Relaxed structures from a DFT study of Ir vacancy in IrSi (Pnma)

They can include metastable forms and reference structures, such as a clean host or a free molecule. Learned potentials proposed many of the starting structures, and made any amorphous part.

A periodic cell (Ir47Si48), relaxed in r2SCAN:
95
Lattice="0 -9.7603 6.2696 0 9.7603 6.2696 -11.0834 0 -6.2696" pbc="T T T"
Ir -11.082 0.838 -4.897
Si -10.081 -2.462 -2.73
Si -10.047 0.819 -2.683
Si -10.047 4.068 -2.683
Ir -8.32 -4.07 -1.856
Ir -8.454 2.444 -1.908
Ir -8.304 -0.821 -1.84
Ir -11.074 -0.807 -1.285
Ir -5.542 -0.805 -1.298
Ir -5.595 2.443 -1.28
Ir -11.074 5.694 -1.286
Si -7.304 -5.681 -0.391
Si -7.31 -2.439 -0.392
Si -7.316 0.832 -0.41
Si -1.768 0.814 -0.369
Si -7.315 4.055 -0.41
Si -9.428 2.443 0.289
Si -9.295 -7.317 0.423
Si -9.323 -4.044 0.407
Si -9.311 -0.768 0.405
Si -3.785 -0.843 0.387
Si -3.778 2.443 0.436
Si -9.311 5.654 0.404
Ir -11.067 0.865 1.245
Ir -11.067 4.023 1.245
Ir -5.526 -5.698 1.276
Ir -11.08 -2.376 1.287
Ir -5.538 -2.446 1.282
Ir -5.541 0.806 1.28
Ir -5.541 4.081 1.28
Ir -11.08 7.261 1.287
Ir -11.082 -5.713 1.373
Ir -8.307 -8.973 1.849
Ir -8.306 -5.662 1.849
Ir -2.766 -2.475 1.841
Ir -8.313 -2.414 1.849
Ir -8.302 0.901 1.837
Ir -8.302 3.986 1.837
Ir -8.313 7.299 1.849
Ir -2.783 0.751 1.851
Ir -2.783 4.135 1.85
Si -6.56 -7.317 2.727
Si -6.546 -4.064 2.733
Si -1.014 -4.094 2.747
Si -6.554 -0.812 2.729
Si -0.989 -0.844 2.737
Si -6.523 2.443 2.739
Si -1.143 2.443 2.666
Si -6.554 5.699 2.73
Si -6.547 8.95 2.732
Si -4.536 -8.936 3.527
Si -4.537 -5.699 3.527
Si -10.081 -2.412 3.539
Si -4.53 -2.442 3.527
Si -10.056 0.848 3.532
Si -4.548 0.795 3.531
Si -10.056 4.038 3.532
Si -4.548 4.091 3.53
Si -4.531 7.328 3.527
Ir -2.792 -7.318 4.447
Ir -8.304 -4.053 4.43
Ir -2.772 -4.071 4.427
Ir -8.319 -0.805 4.414
Ir -2.771 -0.812 4.408
Ir -8.297 2.443 4.438
Ir -2.694 2.444 4.414
Ir -2.771 5.698 4.407
Ir -2.771 8.957 4.427
Ir -0.004 -7.317 5.019
Ir -5.542 -4.069 4.972
Ir -0.003 -4.114 5.004
Ir -5.549 -0.824 4.982
Ir -5.51 2.444 4.967
Ir -5.549 5.711 4.982
Si -1.691 0.84 5.819
Si -1.691 4.047 5.819
Si -1.768 -5.689 5.901
Si -7.31 -2.435 5.877
Si -1.764 -2.434 5.868
Si -7.305 0.807 5.879
Si -1.764 7.321 5.869
Si -3.757 -0.78 6.644
Si -3.75 2.444 6.648
Si -3.758 5.667 6.644
Si -3.785 -4.031 6.656
Si -9.323 -0.831 6.677
Ir -5.527 0.824 7.546
Ir -5.538 -2.428 7.552
Ir -2.766 -2.399 8.11
Ir -2.753 0.832 8.123
Ir -2.753 4.056 8.123
Si -0.989 -4.03 9.006
Si -1.013 -0.78 9.016
Si -1.009 2.444 9.032
Ir -0.002 -0.761 11.274

A periodic cell (Ir47Si48), relaxed in r2SCAN:
95
Lattice="0 -9.7603 6.2696 0 9.7603 6.2696 -11.0834 0 -6.2696" pbc="T T T"
Si -9.938 -2.44 -2.668
Si -10.093 0.846 -2.736
Si -10.069 4.097 -2.746
Ir -8.298 -4.132 -1.851
Ir -8.298 -0.748 -1.851
Ir -8.316 2.478 -1.841
Ir -5.541 -0.802 -1.281
Ir -5.543 2.448 -1.283
Si -7.296 -5.725 -0.387
Si -7.304 -2.44 -0.436
Si -7.296 0.846 -0.387
Si -1.77 0.772 -0.405
Si -7.324 4.097 -0.375
Si -9.317 -7.323 0.401
Si -9.314 -4.068 0.369
Si -9.314 -0.811 0.368
Si -3.766 -0.828 0.41
Si -9.317 2.443 0.401
Si -3.772 2.443 0.391
Si -9.391 5.718 0.449
Si -9.391 8.924 0.449
Ir -5.539 -5.689 1.297
Ir -11.079 -5.644 1.265
Ir -11.078 -2.44 1.25
Ir -5.487 -2.44 1.28
Ir -11.079 0.764 1.264
Ir -5.539 0.809 1.297
Ir -0.007 0.81 1.285
Ir -5.533 4.053 1.287
Ir -8.31 -5.686 1.843
Ir -8.289 -2.439 1.822
Ir -8.31 0.806 1.843
Ir -2.777 0.826 1.84
Ir -8.311 -8.946 1.862
Ir -2.628 -2.44 1.908
Ir -8.31 4.067 1.861
Ir -2.762 4.072 1.855
Ir -8.387 7.32 1.855
Si -6.551 -7.316 2.742
Si -6.545 -4.059 2.742
Si -1.035 -4.065 2.682
Si -6.544 -0.821 2.742
Si -1.035 -0.815 2.682
Si -6.551 2.436 2.742
Si -1 2.465 2.731
Si -6.534 5.673 2.738
Si -6.534 8.969 2.738
Si -4.527 -8.945 3.539
Si -4.535 -5.694 3.537
Si -10.072 -2.439 3.507
Si -4.523 -2.44 3.543
Si -10.068 0.784 3.523
Si -4.535 0.814 3.537
Si -10.092 4.034 3.532
Si -4.527 4.066 3.54
Si -4.558 7.321 3.529
Ir -2.768 -7.344 4.42
Ir -8.329 -4.052 4.415
Ir -2.775 -4.095 4.421
Ir -8.329 -0.827 4.416
Ir -2.775 -0.785 4.421
Ir -8.316 2.403 4.428
Ir -2.768 2.465 4.42
Ir -2.779 5.779 4.432
Ir -2.78 8.863 4.433
Ir 0.001 -4.043 4.896
Ir 0 -0.838 4.896
Ir -0.001 -7.379 4.982
Ir -5.555 -4.061 4.993
Ir -5.555 -0.819 4.993
Ir -5.543 2.433 4.986
Ir -0.001 2.502 4.982
Ir -5.54 5.684 4.989
Ir -0.014 5.743 5.024
Si -1.787 -2.44 5.846
Si -1.759 -5.713 5.862
Si -7.33 -2.44 5.89
Si -7.324 0.784 5.894
Si -1.758 0.834 5.861
Si -1.77 4.11 5.864
Si -1.653 7.321 5.981
Si -3.777 -4.076 6.66
Si -3.777 -0.804 6.66
Si -3.772 2.438 6.661
Si -3.766 5.709 6.679
Ir -5.571 -2.44 7.571
Ir -5.533 0.828 7.557
Ir -0.007 4.071 7.554
Ir -2.785 -2.44 8.101
Ir -2.762 0.809 8.125
Ir -2.777 4.055 8.109
Si -1.025 -4.035 9.007
Si -1.025 -0.845 9.007
Si -1 2.416 9
Ir -0.014 -0.861 11.293

A periodic cell (Ir47Si48), relaxed in r2SCAN:
95
Lattice="0 -9.7603 6.2696 0 9.7603 6.2696 -11.0834 0 -6.2696" pbc="T T T"
Ir -10.304 -0.812 -3.988
Si -10.095 4.131 -2.77
Si -9.951 -2.594 -2.594
Si -9.955 0.972 -2.596
Ir -8.296 -0.808 -1.949
Ir -8.307 -4.184 -1.832
Ir -8.307 2.557 -1.832
Ir -11.054 -0.812 -1.297
Ir -5.545 -0.81 -1.288
Ir -5.553 2.456 -1.296
Si -7.314 -2.461 -0.443
Si -7.314 0.838 -0.439
Si -7.303 -5.731 -0.348
Si -1.701 0.84 -0.274
Si -7.304 4.106 -0.348
Si -3.808 2.482 0.339
Si -9.404 -7.295 0.39
Si -9.318 -4.082 0.403
Si -9.336 -0.812 0.367
Si -9.319 2.458 0.404
Si -9.404 5.671 0.39
Si -3.766 -0.812 0.543
Ir -5.528 -5.686 1.284
Ir -5.546 -2.483 1.277
Ir -5.546 0.858 1.278
Ir -5.529 4.062 1.283
Ir -8.289 -8.742 1.833
Ir -8.321 -2.425 1.807
Ir -8.321 0.801 1.808
Ir -8.289 7.117 1.834
Ir -8.308 -5.728 1.851
Ir -2.742 -2.68 1.904
Ir -2.742 1.057 1.904
Ir -8.308 4.104 1.851
Ir -2.775 4.076 1.85
Si -1.454 -0.812 2.432
Si -6.554 -4.081 2.738
Si -1.034 -4.107 2.707
Si -6.521 -0.812 2.691
Si -6.554 2.457 2.738
Si -1.033 2.482 2.707
Si -6.492 8.949 2.66
Si -6.523 -7.276 2.76
Si -6.523 5.652 2.76
Si -4.544 -8.957 3.533
Si -4.52 -5.704 3.527
Si -10.054 -2.411 3.536
Si -10.055 0.788 3.536
Si -10.095 4.006 3.499
Si -4.52 4.079 3.527
Si -4.545 7.334 3.535
Si -4.563 -2.468 3.551
Si -4.563 0.844 3.551
Ir -2.785 -7.408 4.399
Ir -8.338 -4.109 4.385
Ir -2.774 -4.114 4.45
Ir -8.304 -0.812 4.396
Ir -2.784 -0.812 4.408
Ir -8.338 2.485 4.385
Ir -2.774 2.488 4.449
Ir -2.785 5.785 4.4
Ir -2.753 8.95 4.549
Ir -0.015 -4.163 4.945
Ir -0.016 2.54 4.946
Ir -0.026 -7.411 5.022
Ir -5.553 -4.109 4.986
Ir -5.55 -0.811 4.973
Ir -5.552 2.484 4.986
Ir -5.553 5.679 4.973
Ir -0.026 5.788 5.022
Ir -11.067 -0.812 5.152
Si -7.285 -2.497 5.835
Si -1.756 -2.429 5.838
Si -1.757 0.805 5.838
Si -7.285 0.873 5.836
Si -1.786 -5.751 5.864
Si -1.787 4.128 5.863
Si -1.701 7.297 5.996
Si -9.048 -0.813 6.636
Si -3.808 5.655 6.608
Si -3.751 -4.056 6.656
Si -3.82 -0.812 6.668
Si -3.75 2.432 6.655
Ir -0.009 -5.67 7.538
Ir -5.54 -2.517 7.539
Ir -5.54 0.894 7.539
Ir -0.01 4.046 7.537
Ir -0.011 -2.406 7.564
Ir -0.011 0.781 7.564
Ir -2.779 -2.406 8.122
Ir -2.779 0.781 8.121
Ir -2.775 4.061 8.119
Si -1.022 -4.019 8.995
Si -1.022 2.395 8.995
Si -1.04 -0.812 9.071

A periodic cell (Ir47Si48), relaxed in r2SCAN:
95
Lattice="0 -9.7603 6.2696 0 9.7603 6.2696 -11.0834 0 -6.2696" pbc="T T T"
Ir -10.931 0.801 -5.022
Si -9.958 0.802 -2.825
Si -10.074 -2.409 -2.709
Si -10.076 4.014 -2.71
Ir -8.319 -0.776 -1.868
Ir -8.319 2.383 -1.869
Ir -8.306 -4.016 -1.826
Ir -11.079 -7.302 -1.265
Ir -11.073 -4.053 -1.265
Ir -5.55 -0.808 -1.26
Ir -5.55 2.415 -1.26
Ir -11.073 5.66 -1.265
Si -7.313 -5.671 -0.377
Si -7.288 -2.421 -0.368
Si -7.294 0.804 -0.352
Si -1.741 0.802 -0.386
Si -7.288 4.025 -0.366
Si -9.304 -4.052 0.425
Si -9.33 -0.792 0.417
Si -3.767 -0.816 0.412
Si -9.331 2.398 0.418
Si -3.765 2.421 0.413
Si -9.304 5.657 0.424
Si -9.34 -7.332 0.474
Si -9.338 8.937 0.473
Ir -5.531 -5.703 1.293
Ir -11.066 -2.444 1.3
Ir -5.531 -2.442 1.313
Ir -5.509 0.804 1.332
Ir -5.531 4.047 1.314
Ir -11.067 4.053 1.3
Ir -11.082 7.298 1.316
Ir -8.312 -5.707 1.87
Ir -8.3 -2.4 1.89
Ir -2.761 -2.444 1.859
Ir -8.299 0.803 1.905
Ir -2.706 0.801 1.875
Ir -8.3 4.006 1.891
Ir -2.76 4.051 1.858
Ir -8.311 7.311 1.87
Si -6.611 -7.354 2.706
Si -0.986 -0.81 2.747
Si -0.986 2.414 2.745
Si -6.612 8.959 2.706
Si -6.538 -4.079 2.754
Si -0.993 -4.079 2.764
Si -6.535 -0.824 2.787
Si -6.536 2.43 2.788
Si -6.538 5.684 2.755
Si -4.553 -8.957 3.534
Si -4.545 -5.734 3.53
Si -4.518 -2.481 3.545
Si -4.517 4.086 3.545
Si -4.546 7.339 3.531
Si -10.062 -2.471 3.563
Si -10.092 0.802 3.58
Si -4.522 0.803 3.588
Si -10.063 4.077 3.564
Ir -2.776 -7.34 4.431
Ir -8.305 -4.141 4.443
Ir -2.764 -4.087 4.439
Ir -2.761 -0.833 4.436
Ir -2.761 2.438 4.436
Ir -2.764 5.693 4.439
Ir -2.776 8.945 4.432
Ir -8.304 -0.802 4.529
Ir -8.304 2.407 4.529
Ir -5.536 -4.116 4.997
Ir -11.079 -0.854 5.005
Ir -5.519 -0.881 5.006
Ir 0 -0.74 4.993
Ir -0.001 2.345 4.993
Ir -5.519 2.487 5.007
Ir -5.536 5.719 4.997
Si -7.166 0.802 5.827
Si -1.756 -5.705 5.888
Si -7.313 -2.485 5.891
Si -1.749 -2.453 5.885
Si -1.779 0.802 5.897
Si -1.749 4.058 5.885
Si -1.756 7.311 5.889
Si -3.772 -4.082 6.683
Si -3.755 -0.845 6.686
Si -3.754 2.45 6.687
Si -3.772 5.689 6.683
Ir 0.001 -5.691 7.586
Ir -5.531 -2.452 7.563
Ir -5.61 0.801 7.571
Ir -0.006 0.801 7.594
Ir -2.754 -2.465 8.139
Ir -2.793 0.801 8.123
Ir -2.754 4.073 8.138
Si -0.993 -4.074 9.033
Si -0.998 -0.834 9.036
Si -0.998 2.439 9.034
